Relaxed structures: F-43m GaAs(110) on Fm-3m CrN(100)

3 cells of GaAs(110) on 4 of CrN(100), with [001] along [01-1]; the film is strained by +2.1% and −0.4% in the plane and −0.5% along its normal. The learned potential PET-MAD placed the film on the substrate, for up to three pairs of terminations. DFT then relaxed up to 6 Å on each side of the interface, with the rest of the substrate held and the rest of the film rigid, and the same atoms of each slab alone.

The strained slab of F-43m GaAs(110) alone (36 As and 36 Ga atoms), relaxed in r2SCAN+rVV10:
72
Lattice="0 5.7655 0 -11.9412 0 0 0 0 35.84" pbc="T T F"
As -9.976 3.053 6.777
As -5.995 3.052 6.776
As -2.015 3.051 6.777
Ga -7.985 4.256 7.444
Ga -4.004 4.256 7.444
Ga -0.024 4.255 7.444
Ga -9.969 1.791 8.904
Ga -5.988 1.791 8.903
Ga -2.007 1.791 8.904
As -7.98 0.35 8.996
As -4 0.349 8.996
As -0.019 0.349 8.995
As -9.968 3.197 10.955
As -5.988 3.198 10.955
As -2.007 3.198 10.954
Ga -7.978 4.649 10.983
Ga -3.997 4.649 10.983
Ga -0.015 4.649 10.983
As -7.978 0.337 12.954
As -3.997 0.337 12.954
As -0.017 0.337 12.954
Ga -9.968 1.778 12.954
Ga -5.987 1.778 12.954
Ga -2.007 1.778 12.954
As -9.968 3.219 14.94
As -5.987 3.219 14.94
As -2.007 3.219 14.94
Ga -7.978 4.661 14.94
Ga -3.997 4.661 14.94
Ga -0.017 4.661 14.94
As -7.978 0.337 16.927
As -3.997 0.337 16.927
As -0.017 0.337 16.927
Ga -9.968 1.778 16.927
Ga -5.987 1.778 16.927
Ga -2.007 1.778 16.927
As -9.968 3.219 18.913
As -5.987 3.219 18.913
As -2.007 3.219 18.913
Ga -7.978 4.661 18.913
Ga -3.997 4.661 18.913
Ga -0.017 4.661 18.913
As -7.978 0.337 20.9
As -3.997 0.337 20.9
As -0.017 0.337 20.9
Ga -9.968 1.778 20.9
Ga -5.987 1.778 20.9
Ga -2.007 1.778 20.9
As -9.968 3.219 22.886
As -5.987 3.219 22.886
As -2.007 3.219 22.886
Ga -7.978 4.661 22.886
Ga -3.997 4.661 22.886
Ga -0.017 4.661 22.886
As -7.978 0.315 24.886
As -3.998 0.315 24.886
As -0.017 0.315 24.886
Ga -9.967 1.766 24.857
Ga -5.987 1.766 24.857
Ga -2.007 1.766 24.857
As -9.97 3.232 26.845
As -5.99 3.232 26.845
As -2.01 3.232 26.845
Ga -7.979 4.674 26.937
Ga -3.998 4.674 26.937
Ga -0.018 4.674 26.937
Ga -9.975 1.373 28.396
Ga -5.995 1.373 28.396
Ga -2.014 1.373 28.396
As -7.986 0.169 29.064
As -4.005 0.169 29.064
As -0.025 0.169 29.064
